Relaxed point defects in Al3PS5Cu2Cd (P-4)

Each is one defect in a periodic cell, named by the atoms that it adds and removes. Nearby atoms may have rearranged, and its site needn't be the most stable one. Unless it was free, the lattice is the bulk crystal's, which may come from another functional.

Cu in place of one S atom (Al24Cd8Cu17P8S39, charge -2, atomic moments summing to 0.5 μB), loosely relaxed in r2SCAN:
96
Lattice="7.624 7.624 0 -7.624 7.624 0 0 0 16.3333" pbc="T T T"
Al 1.922 5.633 0.068
Al -5.697 5.704 0.06
Al -1.855 5.651 0.069
Al -1.893 9.568 0.054
Al -1.868 13.337 0.055
P 0.02 1.905 1.227
S -3.78 5.715 1.291
S 3.842 5.695 1.294
S -3.817 9.536 1.28
S 3.815 9.536 1.286
P 0.075 9.525 1.401
P 0.045 5.543 1.512
P 0.033 13.462 1.479
Cu -3.72 7.624 2.579
Cu 3.762 7.6 2.579
Cu -3.707 11.428 2.596
Cu 3.763 11.452 2.595
Al 0.081 7.549 2.727
Al 0.086 11.489 2.733
Al -0.008 0.309 2.951
Al -0.003 3.426 3.017
S -1.838 7.611 3.919
S -1.822 11.458 3.925
S -2.033 3.876 3.982
S -5.55 7.603 4.034
S 1.953 7.57 4.031
S 5.593 7.566 3.968
S 1.953 11.472 4.032
S 2.154 3.783 4.124
Cu 0.849 1.864 4.73
Al -1.677 1.91 5.095
Al -2.01 9.533 5.151
Al -5.641 5.737 5.311
Al 2.003 5.694 5.335
Cu -1.9 5.761 5.295
Cu 1.901 9.524 5.324
Cu -1.883 13.316 5.292
Cu -4.394 9.722 5.623
S 3.921 9.554 6.443
S 0.089 5.679 6.54
S -0.13 9.531 6.489
S 0.087 13.349 6.548
S 3.849 5.597 6.633
S -3.801 5.879 6.616
S -0.132 1.896 6.788
Cd -3.923 8.189 7.81
Cd -3.925 11 7.977
Cd -3.775 3.825 8.11
Cd 3.859 7.662 8.093
Cd -0.043 7.636 8.151
Cd -0.042 11.404 8.18
Cd 0.05 3.872 8.314
Cd 0.06 15.163 8.307
S -2.02 7.608 9.693
S 5.693 7.58 9.848
S -5.594 7.662 9.826
S 1.918 7.676 9.763
S -1.987 11.441 9.783
S 1.918 11.404 9.812
S 1.975 3.812 9.918
S -1.937 3.853 9.876
Al -1.942 5.793 11.021
Al -1.936 13.304 11.046
Cu -5.716 5.725 11.098
Cu 1.903 5.793 11.122
Al -5.692 9.515 11.092
Cu -1.898 9.485 11.061
Al 1.903 9.521 11.055
Cu 5.72 9.522 11.14
S -0.06 5.738 12.339
S -0.042 13.311 12.343
S 0.045 1.915 12.381
S -3.775 5.71 12.368
S 3.84 5.684 12.374
S -3.805 9.525 12.396
S 0.026 9.543 12.358
S 3.764 9.527 12.38
Al -3.771 7.605 13.62
Al 0.008 7.629 13.606
Al 3.805 7.593 13.6
Al 0.002 15.23 13.589
Cu 0.004 3.834 13.738
Cu 0.007 11.436 13.747
Cu 3.804 11.439 13.738
Cu -3.748 11.419 13.759
P -5.696 7.585 14.944
S -1.915 3.828 15.019
S 1.941 3.834 14.998
P -1.869 7.625 15.021
P 1.909 7.569 14.992
P 5.712 7.629 14.955
S -1.868 11.442 15.09
S 1.913 11.464 15.055
Al -1.933 1.951 16.301
Al -5.671 9.562 16.261
Al 1.958 9.557 16.309

Cu in place of one P atom (Al24Cd8Cu17P7S40, charge +2), loosely relaxed in r2SCAN:
96
Lattice="7.624 7.624 0 -7.624 7.624 0 0 0 16.3333" pbc="T T T"
Al -5.672 5.694 0.045
Al 1.98 5.759 0.003
Al -1.957 9.586 0.032
Cu -0.004 3.4 0.213
S -3.805 5.71 1.329
P -0.033 5.705 1.286
S 3.818 5.701 1.319
S -3.852 9.537 1.329
S 3.797 9.556 1.316
P 0.022 9.497 1.356
P -0.034 13.307 1.374
Cu 3.714 7.624 2.544
Cu -3.806 7.618 2.601
Cu -3.803 11.43 2.627
Cu 3.807 11.438 2.637
Al 0.006 3.777 2.658
Al -0.017 7.606 2.751
Al 0.011 11.371 2.751
Al -0.057 14.718 3.174
S -1.88 3.742 3.905
S 1.894 3.771 3.906
S 5.607 7.734 3.925
S -5.688 7.565 4.012
S -1.929 7.63 3.964
S 1.895 7.558 3.957
S -1.91 11.395 3.961
S 1.927 11.442 3.977
Cu -1.801 13.398 5.139
Cu -1.846 5.67 5.215
Al 1.903 5.661 5.228
Cu 1.871 9.497 5.24
Al -1.894 1.946 5.308
Cu 1.882 1.904 5.267
Al -5.658 5.658 5.32
Al -1.898 9.516 5.268
S 3.832 5.687 6.415
S -0.034 1.904 6.546
S -3.764 5.672 6.506
S 0.063 5.677 6.514
S -3.792 9.524 6.487
S -0.041 9.521 6.531
S 3.821 9.536 6.487
S 0.064 13.322 6.525
Cd 3.811 7.585 8.112
Cd 0.001 3.812 8.22
Cd 3.818 3.821 8.153
Cd -3.798 7.612 8.15
Cd 0.006 7.595 8.163
Cd -0.014 11.41 8.206
Cd 3.817 11.405 8.21
Cd 0.005 15.232 8.19
S 1.927 3.815 9.845
S -1.901 7.595 9.81
S 5.701 7.595 9.795
S -5.703 7.662 9.81
S 1.925 7.657 9.793
S -1.924 11.465 9.846
S -1.905 3.833 9.868
S 1.903 11.436 9.85
Al 1.904 1.916 11.056
Al -1.901 5.735 11.078
Al 5.72 5.736 11.066
Cu -5.727 5.754 11.136
Cu 1.898 5.753 11.129
Cu -1.903 9.519 11.11
Al 1.904 9.528 11.052
Cu 5.741 9.498 11.119
S 3.79 9.556 12.346
S 0.04 1.936 12.386
S -3.784 5.732 12.378
S -0.032 5.709 12.392
S 3.846 5.731 12.372
S -3.85 9.554 12.354
S 0.035 9.564 12.363
S -0.04 13.338 12.384
Al -0.002 0.011 13.594
Al -0.004 7.649 13.58
Al -3.831 7.657 13.593
Al 3.823 7.656 13.582
Cu -3.725 11.444 13.663
Cu 3.714 11.45 13.661
Cu -0.001 3.81 13.808
Cu -0.004 11.441 13.752
P 1.917 7.64 14.945
S -1.96 3.854 15.018
S 1.951 3.868 15.026
P -5.739 7.617 15.003
P -1.924 7.697 14.952
P 5.727 7.668 14.996
S -1.916 11.444 15.056
S 1.906 11.473 15.055
Al 5.653 5.701 16.325
Al -2.006 5.773 16.292
Al -5.644 9.583 16.299
Al 1.945 9.574 16.305
Al 5.619 9.599 16.326

Cu in place of one P atom (Al24Cd8Cu17P7S40, charge -2), loosely relaxed in r2SCAN:
96
Lattice="7.624 7.624 0 -7.624 7.624 0 0 0 16.3333" pbc="T T T"
Al 1.921 5.635 0.007
Al -5.697 5.766 0.038
Al -1.896 9.602 0.002
Al -1.975 2.026 0.051
Cu 0.018 1.803 1.096
S -3.789 5.725 1.297
S 3.816 5.723 1.295
S -3.727 9.558 1.273
S 3.701 9.551 1.284
P -0.023 5.51 1.387
P 0.022 9.548 1.374
P -0.02 13.577 1.417
Cu 3.809 7.645 2.587
Cu -3.786 7.653 2.575
Cu -3.809 11.437 2.598
Cu 3.808 11.435 2.598
Al 0.004 7.529 2.676
Al 0.003 11.549 2.691
Al -0.011 3.341 2.751
Al 0.016 0.422 2.908
S -1.943 3.782 3.989
S 1.937 3.816 3.97
S -5.628 7.584 4.024
S -1.896 7.638 3.952
S 1.905 7.577 3.952
S 5.65 7.633 4.038
S -1.902 11.437 3.956
S 1.906 11.479 3.959
Cu -1.899 5.709 5.235
Al 1.889 5.684 5.214
Al -1.867 9.538 5.197
Cu 1.883 9.524 5.199
Al 5.663 9.537 5.243
Al -5.708 5.715 5.255
Cu -5.712 9.53 5.257
Cu -1.906 13.33 5.276
S -0.065 1.919 6.507
S -3.826 5.691 6.517
S 0.039 5.704 6.519
S 3.759 5.705 6.505
S -3.738 9.542 6.483
S -0.028 9.543 6.51
S 3.788 9.544 6.514
S 0.048 13.334 6.537
Cd -0.002 0.021 8.142
Cd -3.811 7.629 8.124
Cd 0.002 7.622 8.13
Cd 3.807 7.62 8.137
Cd 0.003 3.799 8.168
Cd -3.806 11.427 8.168
Cd 0.001 11.432 8.177
Cd 3.813 11.428 8.193
S -1.895 3.834 9.837
S 1.909 3.789 9.834
S -1.903 7.605 9.779
S 5.716 7.622 9.786
S -5.714 7.692 9.782
S 1.898 7.682 9.787
S 1.898 11.43 9.845
S -1.902 11.487 9.837
Al 1.909 1.909 11.093
Al -1.895 5.739 11.052
Cu -5.751 5.772 11.092
Cu 1.876 5.751 11.081
Al 5.73 5.765 11.066
Cu -1.894 9.523 11.096
Al 1.888 9.535 11.074
Cu 5.713 9.524 11.14
S -3.783 5.733 12.288
S 3.832 5.723 12.29
S -3.821 9.553 12.346
S 0.034 1.949 12.37
S -0.037 5.715 12.351
S 3.75 9.545 12.352
S 0.025 9.557 12.373
S -0.037 13.378 12.365
Al -0.002 0.048 13.648
Al -3.796 7.615 13.573
Al -0.003 7.622 13.606
Al 3.794 7.606 13.578
Cu -3.722 11.486 13.686
Cu -0.001 11.476 13.73
Cu 3.721 11.48 13.678
Cu 0 3.831 13.814
S -2.006 3.849 14.93
S 2.004 3.869 14.932
P -5.664 7.621 14.924
P 5.662 7.692 14.93
P 1.894 7.606 14.971
P -1.899 7.652 14.967
S 1.879 11.505 15.048
S -1.879 11.492 15.053
Al 1.978 1.997 16.326
Al -1.928 5.647 16.3
Al 5.692 5.787 16.33
Al 1.904 9.592 16.298

Cu in place of one P atom (Al24Cd8Cu17P7S40, charge -4), loosely relaxed in r2SCAN:
96
Lattice="7.624 7.624 0 -7.624 7.624 0 0 0 16.3333" pbc="T T T"
Al 1.914 5.697 0.016
Al 5.699 5.751 0.005
Al -1.933 9.596 0.025
Al -1.84 2.038 0.13
Al -5.724 5.762 0.054
Al 1.838 2.103 0.151
Cu 0.002 1.739 1.261
S -3.801 5.721 1.3
S 3.816 5.732 1.299
S -3.755 9.56 1.303
S 3.738 9.55 1.279
P -0.033 5.695 1.368
P 0.028 9.511 1.35
P -0.033 13.281 1.424
Al 0.068 3.525 2.492
Cu -3.798 3.799 2.613
Cu 3.816 3.819 2.623
Cu -3.814 7.636 2.6
Cu 3.844 7.656 2.606
Al -0.002 0.101 2.693
Al 0.009 7.587 2.684
Al 0.006 11.394 2.722
S -1.893 3.786 3.936
S 1.939 3.839 3.974
S -5.668 7.511 4.018
S 5.678 7.541 4.048
S -1.891 7.62 3.969
S 1.911 7.574 3.965
S -1.897 11.373 3.995
S 1.918 11.418 3.98
Al -1.889 1.89 5.134
Cu -1.887 5.65 5.214
Al 1.918 5.673 5.224
Cu -5.703 9.501 5.196
Al -1.887 9.493 5.239
Cu 1.901 9.496 5.249
Cu -1.889 13.266 5.322
Al 1.934 13.294 5.253
S -0.032 1.889 6.47
S -3.804 5.655 6.52
S 0.049 5.689 6.521
S 3.773 5.673 6.545
S -3.766 9.511 6.501
S -0.029 9.507 6.535
S 3.864 9.521 6.473
S 0.074 13.285 6.563
Cd 0.007 0.011 8.119
Cd -0.027 3.758 8.143
Cd -3.846 7.576 8.132
Cd 0.012 7.577 8.149
Cd 3.835 7.624 8.124
Cd -3.816 11.395 8.191
Cd 0.002 11.391 8.207
Cd 3.836 11.383 8.18
S 1.881 3.78 9.837
S -1.911 7.602 9.781
S 5.737 7.619 9.799
S -5.738 7.705 9.811
S 1.916 7.703 9.792
S -1.891 3.837 9.858
S 1.915 11.424 9.86
S -1.904 11.488 9.862
Cu -1.896 1.898 11.146
Al 1.88 1.917 11.125
Al -1.906 5.745 11.071
Cu -5.762 5.775 11.095
Cu 1.872 5.753 11.052
Al 5.732 5.77 11.09
Cu -1.912 9.516 11.098
Al 1.896 9.539 11.1
S -3.795 5.737 12.295
S 3.817 5.72 12.281
S 0.025 1.954 12.426
S -0.034 5.755 12.352
S -3.843 9.549 12.355
S 0.015 9.573 12.375
S 3.767 9.555 12.361
S -0.039 13.393 12.39
Al -3.867 7.614 13.608
Al -0.015 7.649 13.626
Al 3.816 7.605 13.581
Al -0.006 0.051 13.726
Cu -3.764 11.48 13.68
Cu 3.744 11.488 13.688
Cu -0.004 3.895 13.828
Cu -0.011 11.482 13.753
P 1.912 7.628 14.948
S -2 3.873 14.959
S 1.99 3.916 14.966
P -5.686 7.677 15.009
P -1.939 7.677 14.953
P 5.644 7.692 14.968
S -1.912 11.462 15.038
S 1.89 11.498 15.044
Al -1.939 5.687 16.302
Al 1.939 9.593 16.306

Cu in place of one P atom (Al24Cd8Cu17P7S40, charge +1, atomic moments summing to 0.4 μB), loosely relaxed in r2SCAN:
96
Lattice="7.624 7.624 0 -7.624 7.624 0 0 0 16.3333" pbc="T T T"
Al 1.966 5.739 0.046
Al 5.699 5.729 0.029
Al -1.94 9.6 0.05
Cu -0.009 3.394 0.147
Al -5.699 5.712 0.067
S -3.806 5.708 1.325
S 3.835 5.712 1.324
S -3.859 9.538 1.306
S 3.816 9.545 1.302
P -0.023 5.567 1.352
P 0.022 9.532 1.398
P -0.014 13.479 1.429
Cu -3.801 7.625 2.6
Cu 3.813 7.629 2.599
Cu -3.799 11.43 2.619
Cu 3.811 11.431 2.634
Al 0.027 3.369 2.664
Al -0.001 7.562 2.74
Al 0.001 11.487 2.761
Al 0.042 0.184 2.89
S -1.878 3.696 3.909
S 1.918 3.76 3.914
S 1.917 7.551 3.946
S -5.635 7.577 4.022
S -1.913 7.617 3.954
S 5.683 7.65 3.99
S -1.917 11.396 3.972
S 1.921 11.442 3.973
Cu -1.873 5.642 5.187
Al 1.869 5.647 5.21
Al -1.885 9.508 5.25
Cu 1.869 9.487 5.228
Cu -1.894 13.334 5.248
Cu -5.724 9.52 5.264
Al 5.7 9.517 5.288
Al 1.917 13.304 5.279
S -0.042 1.899 6.537
S -3.797 5.662 6.48
S 0.028 5.668 6.506
S 3.762 5.68 6.456
S -3.765 9.519 6.499
S -0.034 9.516 6.531
S 3.802 9.522 6.5
S 0.042 13.317 6.53
Cd -3.803 7.587 8.128
Cd -0.001 7.584 8.149
Cd 3.799 7.587 8.126
Cd -0.005 3.794 8.203
Cd -3.805 11.424 8.161
Cd -0.002 11.415 8.197
Cd 3.81 11.411 8.188
Cd 0 15.233 8.171
S 1.919 3.804 9.846
S -1.909 7.593 9.805
S 5.702 7.596 9.803
S -5.705 7.665 9.804
S 1.907 7.657 9.802
S -1.915 3.837 9.865
S 1.908 11.425 9.858
S -1.916 11.461 9.85
Al 1.91 1.909 11.061
Al -1.902 5.737 11.076
Cu 1.896 5.744 11.123
Al 5.717 5.734 11.066
Cu -5.735 5.756 11.124
Cu -1.902 9.511 11.115
Al 1.893 9.523 11.065
Cu 5.725 9.506 11.125
S 0.039 1.932 12.38
S -3.789 5.733 12.365
S -0.033 5.717 12.39
S 3.839 5.724 12.368
S -3.844 9.544 12.368
S 0.028 9.561 12.38
S 3.773 9.551 12.36
S -0.043 13.334 12.381
Al -0.006 0.009 13.592
Al -3.812 7.642 13.606
Al -0.007 7.645 13.604
Al 3.802 7.642 13.592
Cu -3.707 11.446 13.674
Cu 3.693 11.46 13.665
Cu -0.002 3.817 13.79
Cu -0.002 11.443 13.765
S -1.985 3.879 14.977
S 1.964 3.882 15.005
P -5.732 7.612 14.982
P 1.907 7.627 14.975
P -1.914 7.693 14.985
P 5.714 7.663 14.974
S -1.903 11.463 15.078
S 1.897 11.477 15.08
Al -1.975 5.752 16.331
Al -5.646 9.583 16.26
Al 1.935 9.574 16.331
Al 5.611 9.613 16.267

Cu in place of one P atom (Al24Cd8Cu17P7S40, charge -1, atomic moments summing to 0.4 μB), loosely relaxed in r2SCAN:
96
Lattice="7.624 7.624 0 -7.624 7.624 0 0 0 16.3333" pbc="T T T"
Al 1.924 5.65 0.026
Al -5.698 5.752 0.044
Al 5.695 5.773 0.006
Al -1.936 9.599 0.022
Cu 0.008 1.816 1.2
S -3.843 9.564 1.235
S 3.812 9.565 1.233
S -3.793 5.726 1.301
S 3.822 5.73 1.302
P -0.024 5.523 1.404
P 0.024 9.551 1.371
P -0.017 13.555 1.43
Cu -3.789 7.669 2.552
Cu 3.818 7.673 2.56
Cu -3.81 11.431 2.578
Cu 3.813 11.428 2.585
Al 0.005 7.549 2.687
Al 0.003 11.529 2.71
Al 0.018 3.451 2.845
Al 0.038 0.322 2.971
S -1.908 7.643 3.939
S 1.921 7.588 3.935
S -1.916 11.427 3.945
S 1.921 11.471 3.949
S -1.945 3.775 3.998
S 1.965 3.828 4.002
S -5.606 7.582 4.041
S 5.652 7.649 4.035
Cu -1.896 5.721 5.234
Al 1.906 5.717 5.235
Al -1.876 9.536 5.205
Cu 1.88 9.524 5.198
Cu 1.906 1.906 5.275
Al 5.657 9.538 5.279
Cu -1.899 13.327 5.261
Al 1.926 13.319 5.268
S -0.065 1.92 6.52
S -3.817 5.686 6.519
S 0.041 5.714 6.511
S 3.778 5.715 6.507
S -3.74 9.545 6.491
S -0.03 9.543 6.5
S 3.778 9.546 6.523
S 0.049 13.328 6.527
Cd -0.002 0.006 8.148
Cd -3.81 7.629 8.127
Cd -0.003 7.631 8.135
Cd 0 3.817 8.177
Cd 3.806 7.623 8.152
Cd -3.81 11.434 8.168
Cd -0.003 11.426 8.179
Cd 3.812 11.43 8.206
S -1.896 3.838 9.848
S 1.908 3.797 9.833
S -1.907 7.609 9.781
S 5.717 7.615 9.795
S -5.713 7.687 9.783
S 1.894 7.68 9.791
S 1.893 11.427 9.848
S -1.908 11.472 9.833
Al 1.912 1.912 11.079
Al -1.901 5.747 11.055
Al 5.719 5.747 11.058
Cu -5.743 5.77 11.089
Cu 1.883 5.752 11.085
Cu -1.901 9.522 11.103
Al 1.884 9.534 11.075
Cu 5.714 9.522 11.137
S -3.788 5.732 12.305
S -0.035 5.738 12.346
S 3.829 5.714 12.308
S -0.039 13.336 12.347
S 0.038 1.937 12.365
S 3.753 9.548 12.354
S -3.828 9.551 12.356
S 0.02 9.564 12.376
Al -0.006 0.006 13.59
Al -3.789 7.619 13.576
Al -0.005 7.639 13.609
Al 3.78 7.609 13.57
Cu -0.003 3.851 13.748
Cu -3.732 11.475 13.701
Cu -0.005 11.46 13.749
Cu 3.714 11.473 13.686
S -1.983 3.877 14.907
S 1.966 3.893 14.923
P -5.693 7.6 14.905
P 5.679 7.657 14.899
P 1.894 7.599 14.978
P -1.9 7.657 14.981
S -1.889 11.483 15.068
S 1.882 11.496 15.063
Al -1.897 2.015 16.226
Al 1.898 1.993 16.191
Al -1.931 5.66 16.312
Al 1.94 9.582 16.309

Cu in place of one P atom (Al24Cd8Cu17P7S40, charge -3, atomic moments summing to 0.4 μB), loosely relaxed in r2SCAN:
96
Lattice="7.624 7.624 0 -7.624 7.624 0 0 0 16.3333" pbc="T T T"
Al 1.916 5.67 0.019
Al 5.703 5.753 0.004
Al -1.916 9.593 0.02
Al -1.878 2.034 0.104
Al 1.888 2.065 0.066
Al -5.717 5.75 0.05
Cu 0.021 1.753 1.201
S -3.799 5.723 1.303
S 3.82 5.726 1.299
S 3.73 9.546 1.286
S -3.748 9.555 1.287
P -0.027 5.612 1.388
P 0.031 9.524 1.368
P -0.027 13.39 1.437
Al 0.026 3.443 2.597
Cu -3.81 7.642 2.597
Cu 3.822 7.645 2.604
Cu -3.81 11.436 2.612
Cu 3.817 11.428 2.61
Al 0.004 7.557 2.677
Al 0.006 11.447 2.714
Al -0.011 0.221 2.79
S -1.917 3.781 3.97
S 1.937 3.825 3.98
S -5.658 7.544 4.04
S -1.893 7.622 3.972
S 1.9 7.574 3.972
S -1.9 11.387 3.987
S 1.914 11.435 3.984
S 5.654 7.567 4.065
Cu -1.877 5.673 5.234
Al 1.907 5.672 5.222
Cu -5.713 9.519 5.237
Al -1.882 9.504 5.231
Cu 1.893 9.504 5.242
Al 5.705 9.517 5.186
Cu -1.892 13.272 5.312
Al 1.93 13.307 5.26
S -0.052 1.901 6.506
S -3.81 5.668 6.532
S 0.051 5.691 6.532
S 3.766 5.676 6.54
S -3.757 9.521 6.508
S -0.032 9.517 6.537
S 3.836 9.526 6.507
S 0.067 13.297 6.563
Cd -0.003 0.005 8.128
Cd -3.822 7.599 8.131
Cd 0.004 7.593 8.144
Cd 3.827 7.612 8.131
Cd -0.006 3.777 8.163
Cd -3.817 11.402 8.189
Cd 0.004 11.402 8.2
Cd 3.819 11.399 8.191
S -1.895 3.837 9.844
S 1.894 3.783 9.841
S -1.906 7.598 9.779
S 5.727 7.619 9.79
S -5.726 7.697 9.785
S 1.909 7.692 9.781
S -1.904 11.486 9.845
S 1.908 11.419 9.854
Cu -1.896 1.9 11.145
Al 1.891 1.909 11.109
Al -1.902 5.741 11.065
Cu -5.756 5.773 11.088
Cu 1.871 5.758 11.071
Al 5.732 5.765 11.078
Cu -1.906 9.521 11.095
Al 1.899 9.53 11.09
S -3.792 5.729 12.288
S -0.037 5.741 12.35
S 3.824 5.72 12.279
S -3.834 9.544 12.345
S 0.031 1.939 12.404
S 3.768 9.548 12.352
S 0.02 9.563 12.363
S -0.034 13.382 12.368
Al -3.832 7.609 13.592
Al -0.007 7.641 13.62
Al 3.812 7.602 13.58
Al -0.005 0.037 13.7
Cu -3.743 11.479 13.68
Cu -0.004 11.474 13.74
Cu 3.737 11.479 13.687
Cu -0.01 3.872 13.817
S 1.995 3.908 14.941
S -2.002 3.864 14.951
P -5.672 7.642 14.971
P 1.912 7.612 14.955
P -1.922 7.662 14.957
P 5.653 7.687 14.96
S -1.896 11.463 15.039
S 1.886 11.491 15.043
Al -1.931 5.67 16.31
Al 1.931 9.585 16.305

Cu in place of one Cd atom (Al24Cd7Cu17P8S40, charge -1), relaxed in r2SCAN:
96
Lattice="7.624 7.624 0 -7.624 7.624 0 0 0 16.3333" pbc="T T T"
Al -1.936 1.949 0.02
Al 1.937 5.673 0.017
Al -1.935 9.571 0.017
Al 1.938 13.299 0.02
S -3.799 5.697 1.306
S 3.821 5.703 1.303
S -3.819 9.543 1.303
S 3.802 9.55 1.308
P 0.029 1.915 1.369
P -0.026 5.71 1.371
P 0.03 9.542 1.369
P -0.028 13.328 1.367
Cu 3.811 3.811 2.637
Cu -3.814 7.621 2.595
Cu 3.815 7.625 2.595
Cu -3.812 3.812 2.654
Al -7.622 7.621 2.739
Al 0.001 7.626 2.737
Al 0 3.809 2.76
Al 0.003 11.438 2.763
S -1.902 3.758 4
S 1.911 3.829 3.991
S -5.706 7.603 3.964
S 1.918 7.587 3.965
S 5.708 7.646 3.962
S -1.917 7.658 3.965
S -1.91 11.419 3.99
S 1.904 11.488 4.002
Cu -1.887 5.718 5.246
Cu 1.886 9.527 5.247
Al -1.852 1.876 5.313
Cu 1.813 1.893 5.291
Al 1.897 5.712 5.275
Al -1.895 9.535 5.273
Cu -1.811 13.355 5.288
Al 1.852 13.372 5.313
S -3.837 5.713 6.49
S 0.037 5.684 6.548
S 3.8 5.714 6.482
S -3.796 9.533 6.481
S 3.838 9.535 6.49
S -0.037 9.563 6.549
S -0.055 1.755 6.638
S 0.056 13.492 6.637
Cu 0 0 8.165
Cd 0.002 3.711 8.173
Cd -3.81 3.812 8.169
Cd -3.917 7.622 8.158
Cd 0.002 7.624 8.165
Cd 3.917 7.626 8.157
Cd -3.811 11.435 8.16
Cd 0 11.537 8.174
S 5.872 7.573 9.691
S -5.871 7.673 9.692
S -1.909 3.821 9.847
S 1.913 3.787 9.837
S -1.94 7.587 9.776
S 1.943 7.66 9.777
S 1.912 11.425 9.847
S -1.911 11.458 9.837
Al -1.91 5.726 11.048
Al 5.749 5.771 11.009
Al -5.746 9.475 11.009
Al 1.913 9.52 11.048
Cu 1.906 5.738 11.1
Cu -5.731 5.815 11.07
Cu 5.729 9.431 11.069
Cu -1.906 9.507 11.101
S -3.789 5.711 12.339
S 3.868 5.718 12.325
S -3.866 9.529 12.327
S 3.791 9.535 12.34
S 0.028 1.92 12.363
S -0.036 5.706 12.359
S 0.038 9.541 12.358
S -0.025 13.327 12.364
Al -7.622 7.624 13.583
Al -3.816 7.625 13.565
Al 0.001 7.623 13.588
Al 3.816 7.62 13.566
Cu -3.813 3.812 13.708
Cu 0.003 3.811 13.744
Cu 3.813 3.812 13.69
Cu -0.003 11.436 13.745
S -1.918 3.802 15.027
S 1.926 3.822 15.024
P -5.708 7.597 14.962
P -1.916 7.649 14.957
P 1.916 7.597 14.958
P 5.71 7.652 14.96
S -1.925 11.424 15.026
S 1.918 11.445 15.028
Al -1.949 5.687 16.309
Al 5.674 5.688 16.308
Al -5.673 9.56 16.309
Al 1.953 9.56 16.309

Cu in place of one Al atom (Al23Cd8Cu17P8S40, charge -2), loosely relaxed in r2SCAN:
96
Lattice="7.624 7.624 0 -7.624 7.624 0 0 0 16.3333" pbc="T T T"
Al -1.888 1.949 0.063
Al -1.996 9.57 0.068
P 0.058 1.908 1.337
S -3.807 5.703 1.301
S 3.817 5.707 1.304
S -3.816 9.535 1.312
S 3.8 9.538 1.304
P -0.023 5.71 1.36
P 0.033 9.538 1.362
P -0.032 13.334 1.361
Cu -3.808 3.81 2.607
Cu -3.779 7.647 2.569
Cu 3.813 7.622 2.589
Cu -3.77 11.404 2.585
Al -0.009 0.045 2.679
Al -0.009 3.765 2.688
Al 0.003 7.62 2.71
Al 0.004 11.439 2.724
S 1.917 3.846 3.948
S -5.704 7.59 3.944
S -1.916 3.794 3.978
S -1.897 7.642 3.98
S 1.917 7.594 3.97
S 5.706 7.643 3.971
S -1.894 11.421 3.987
S 1.918 11.466 3.975
Al -1.892 1.907 5.228
Cu 1.894 1.905 5.202
Al 1.89 5.701 5.229
Al -1.882 9.532 5.232
Cu 1.893 9.528 5.241
Al 1.888 13.356 5.23
Cu -1.892 5.716 5.254
Cu -1.889 13.35 5.255
S -0.029 1.919 6.518
S -3.851 5.715 6.492
S 0.042 5.706 6.538
S 3.775 5.705 6.492
S -3.78 9.539 6.473
S -0.032 9.541 6.538
S 3.847 9.54 6.489
S 0.043 13.34 6.542
Cd -3.826 7.636 8.134
Cd 3.812 7.621 8.131
Cd 0.012 0.017 8.167
Cd -3.811 3.815 8.166
Cd 0.006 3.803 8.199
Cd 0 7.624 8.168
Cd -3.82 11.424 8.166
Cd -0.004 11.441 8.201
S -1.912 3.845 9.839
S -1.923 7.598 9.789
S 5.713 7.598 9.788
S -5.709 7.667 9.812
S 1.916 7.661 9.798
S 1.914 11.405 9.844
S -1.921 11.468 9.84
S 1.915 3.778 9.853
Cu -5.72 5.733 11.121
Al -1.911 5.742 11.083
Cu 1.903 5.736 11.116
Al 5.721 5.741 11.081
Al -5.718 9.52 11.123
Cu -1.913 9.516 11.121
Al 1.91 9.516 11.09
Cu 5.729 9.515 11.12
S 3.849 5.725 12.348
S 0.024 1.917 12.382
S -3.778 5.71 12.356
S -0.039 5.724 12.355
S -3.837 9.542 12.376
S 0.03 9.542 12.361
S 3.786 9.538 12.36
S -0.036 13.33 12.361
Al -3.863 7.62 13.642
Al -0.009 7.627 13.622
Al 3.818 7.624 13.613
Cu -3.814 3.815 13.736
Al -7.572 7.614 13.653
Cu 0.025 3.845 13.777
Cu 3.786 3.845 13.761
Cu -0.002 11.438 13.755
S -1.92 3.796 15.03
S 1.914 3.83 15.019
P -5.713 7.624 15.002
P -1.919 7.649 14.974
P 1.91 7.605 14.971
P 5.719 7.652 14.972
S -1.913 11.417 15.033
S 1.914 11.44 15.033
Al 1.939 5.62 16.304
Al -5.69 5.715 16.314
Al -1.951 5.681 16.312
Al 5.664 5.679 16.308
Cu -5.73 9.509 16.318
Al 1.954 9.562 16.314
